Relaxed crystal structures

VS2 (P-3m1), relaxed in r2SCAN+rVV10:
{"group": "P-3m1", "cell": {"a": 3.257, "c": 5.747}, "sites": [["V", "1a", 0, 0, 0], ["S", "2d", "1/3", "2/3", 0.2472]]}

VS2 (P63/mmc), relaxed in r2SCAN+rVV10:
{"group": "P6_3/mmc", "cell": {"a": 3.203, "c": 23.601}, "sites": [["V", "2a", 0, 0, 0], ["V", "2b", 0, 0, 0.25], ["S", "4f", "1/3", "2/3", 0.0612], ["S", "4f", "1/3", "2/3", 0.6877]]}

VS2 (P3), relaxed in r2SCAN+rVV10:
{"group": "P3", "cell": {"a": 8.456, "c": 12.4}, "sites": [["V", "1a", 0, 0, 0], ["V", "3d", 0.4281, 0.1454, -0.0002], ["V", "3d", 0.5717, 0.8548, 0], ["S", "1b", "1/3", "2/3", 0.1177], ["S", "3d", 0.7628, 0.8093, 0.1172], ["S", "3d", 0.9056, 0.5232, 0.1158], ["S", "1c", "2/3", "1/3", 0.8821], ["S", "3d", 0.0944, 0.4768, 0.884], ["S", "3d", 0.2371, 0.1907, 0.8827], ["V", "1b", "1/3", "2/3", 0.4995], ["V", "3d", 0.4763, 0.0949, 0.5006], ["V", "3d", 0.1904, 0.2376, 0.4994], ["S", "1a", 0, 0, 0.3801], ["S", "3d", 0.1428, 0.4292, 0.3806], ["S", "3d", 0.856, 0.5716, 0.3818], ["S", "1a", 0, 0, 0.6187], ["S", "3d", 0.1441, 0.4279, 0.6182], ["S", "3d", 0.8572, 0.5714, 0.6195]]}

VS2 (P1), relaxed in r2SCAN+U+rVV10:
{"group": "P1", "cell": {"a": 8.533, "b": 8.546, "c": 12.366, "alpha": 88.9, "beta": 88.12, "gamma": 60.36}, "sites": [["V", "1a", 0, 0, 0], ["V", "1a", 0.0149, 0.2935, 0.4979], ["V", "1a", 0.115, 0.5551, 0.9999], ["V", "1a", 0.1582, 0.5794, 0.4997], ["V", "1a", 0.2856, 0.1376, 0.997], ["V", "1a", 0.3003, 0.8652, 0.4984], ["V", "1a", 0.4009, 0.692, 0.9974], ["V", "1a", 0.4433, 0.1509, 0.4984], ["V", "1a", 0.5662, 0.2675, 0.997], ["V", "1a", 0.5867, 0.4366, 0.4975], ["V", "1a", 0.6998, 0.8467, 0.9986], ["V", "1a", 0.7296, 0.7217, 0.4985], ["V", "1a", 0.8354, 0.4245, 0], ["V", "1a", 0.8711, 0.0083, 0.4984], ["S", "1a", 0.0418, 0.1833, 0.8819], ["S", "1a", 0.057, 0.054, 0.6171], ["S", "1a", 0.0668, 0.057, 0.3792], ["S", "1a", 0.0752, 0.3684, 0.1173], ["S", "1a", 0.177, 0.7522, 0.8821], ["S", "1a", 0.1991, 0.3401, 0.6176], ["S", "1a", 0.2122, 0.3421, 0.3797], ["S", "1a", 0.2239, 0.9402, 0.1149], ["S", "1a", 0.3258, 0.3239, 0.8799], ["S", "1a", 0.3451, 0.6253, 0.6177], ["S", "1a", 0.3532, 0.6292, 0.3797], ["S", "1a", 0.359, 0.5088, 0.1152], ["S", "1a", 0.4666, 0.892, 0.8866], ["S", "1a", 0.4861, 0.9123, 0.6166], ["S", "1a", 0.4964, 0.9129, 0.3792], ["S", "1a", 0.5067, 0.0854, 0.118], ["S", "1a", 0.6074, 0.4645, 0.8801], ["S", "1a", 0.6278, 0.199, 0.6173], ["S", "1a", 0.6385, 0.1987, 0.379], ["S", "1a", 0.6413, 0.6569, 0.1143], ["S", "1a", 0.7597, 0.0352, 0.8828], ["S", "1a", 0.7725, 0.4828, 0.6171], ["S", "1a", 0.7834, 0.4842, 0.3787], ["S", "1a", 0.7934, 0.2279, 0.1171], ["S", "1a", 0.8938, 0.6071, 0.8792], ["S", "1a", 0.9143, 0.7702, 0.6181], ["S", "1a", 0.9257, 0.7695, 0.3807], ["S", "1a", 0.934, 0.8003, 0.1105]]}

VS2 (P3), relaxed in r2SCAN+rVV10:
{"group": "P3", "cell": {"a": 11.521, "c": 12.401}, "sites": [["V", "1a", 0, 0, 0], ["V", "3d", 0.307, 0.0763, 0.0001], ["V", "3d", 0.6133, 0.1537, 0.0001], ["V", "3d", 0.231, 0.3069, 0], ["V", "3d", 0.1538, 0.5407, 0], ["S", "1b", "1/3", "2/3", 0.1175], ["S", "3d", 0.6402, 0.7432, 0.1156], ["S", "3d", 0.9486, 0.8209, 0.1173], ["S", "3d", 0.5645, 0.9749, 0.1174], ["S", "3d", 0.4867, 0.2056, 0.1168], ["S", "1c", "2/3", "1/3", 0.8827], ["S", "3d", 0.9748, 0.4103, 0.8828], ["S", "3d", 0.281, 0.4867, 0.8833], ["S", "3d", 0.8969, 0.6402, 0.8843], ["S", "3d", 0.8208, 0.8722, 0.8828], ["V", "1b", "1/3", "2/3", 0.5006], ["V", "3d", 0.4104, 0.9745, 0.4999], ["V", "3d", 0.4872, 0.2818, 0.5002], ["V", "3d", 0.6407, 0.8973, 0.4998], ["V", "3d", 0.8721, 0.8208, 0.5002], ["S", "1a", 0, 0, 0.3809], ["S", "3d", 0.0764, 0.3068, 0.3818], ["S", "3d", 0.1545, 0.6154, 0.3809], ["S", "3d", 0.3082, 0.2311, 0.3807], ["S", "3d", 0.539, 0.1536, 0.3813], ["S", "1a", 0, 0, 0.6195], ["S", "3d", 0.0771, 0.3083, 0.6193], ["S", "3d", 0.1532, 0.6144, 0.6189], ["S", "3d", 0.3069, 0.2305, 0.6182], ["S", "3d", 0.5388, 0.1541, 0.6192]]}

VS2 (R3), relaxed in r2SCAN+rVV10:
{"group": "R3", "cell": {"a": 11.519, "c": 37.245}, "sites": [["V", "3a", 0, 0, 0], ["V", "9b", 0.308, 0.0791, 0.0004], ["V", "9b", 0.6171, 0.1582, 0.0005], ["V", "9b", 0.231, 0.301, 0.0013], ["V", "9b", 0.1631, 0.5431, 0.0002], ["S", "3a", "1/3", "2/3", 0.041], ["S", "9b", 0.6397, 0.7429, 0.0385], ["S", "9b", 0.9488, 0.8213, 0.0403], ["S", "9b", 0.5636, 0.9744, 0.0387], ["S", "9b", 0.487, 0.2048, 0.0397], ["S", "3a", "2/3", "1/3", 0.9604], ["S", "9b", 0.9746, 0.4102, 0.9624], ["S", "9b", 0.2827, 0.4871, 0.9614], ["S", "9b", 0.8988, 0.6419, 0.9612], ["S", "9b", 0.8197, 0.8726, 0.9617], ["V", "3a", "1/3", "2/3", 0.167], ["V", "9b", 0.4102, 0.9741, 0.1671], ["V", "9b", 0.4872, 0.2816, 0.1671], ["V", "9b", 0.6409, 0.8976, 0.167], ["V", "9b", 0.8725, 0.8205, 0.1672], ["S", "3a", 0, 0, 0.1275], ["S", "9b", 0.0763, 0.3066, 0.1277], ["S", "9b", 0.1542, 0.6154, 0.1273], ["S", "9b", 0.3084, 0.2312, 0.1274], ["S", "9b", 0.539, 0.1534, 0.1276], ["S", "3a", 0, 0, 0.207], ["S", "9b", 0.0765, 0.3068, 0.2065], ["S", "9b", 0.1545, 0.6155, 0.2067], ["S", "9b", 0.3084, 0.2314, 0.2068], ["S", "9b", 0.539, 0.1534, 0.2067]]}

VS2 (R3), relaxed in r2SCAN+rVV10:
{"group": "R3", "cell": {"a": 8.455, "c": 37.214}, "sites": [["V", "3a", 0, 0, 0], ["V", "9b", 0.4296, 0.1431, 0.0004], ["V", "9b", 0.5709, 0.8548, 0.0002], ["S", "3a", "1/3", "2/3", 0.0394], ["S", "9b", 0.7624, 0.8097, 0.0393], ["S", "9b", 0.9056, 0.5239, 0.039], ["S", "3a", "2/3", "1/3", 0.9612], ["S", "9b", 0.0954, 0.4763, 0.9612], ["S", "9b", 0.2388, 0.1901, 0.9616], ["V", "3a", "1/3", "2/3", 0.1669], ["V", "9b", 0.4767, 0.0946, 0.1669], ["V", "9b", 0.1897, 0.2377, 0.167], ["S", "3a", 0, 0, 0.1272], ["S", "9b", 0.1431, 0.4294, 0.1272], ["S", "9b", 0.8562, 0.5724, 0.1275], ["S", "3a", 0, 0, 0.2068], ["S", "9b", 0.1432, 0.4295, 0.2066], ["S", "9b", 0.8561, 0.5723, 0.2064]]}
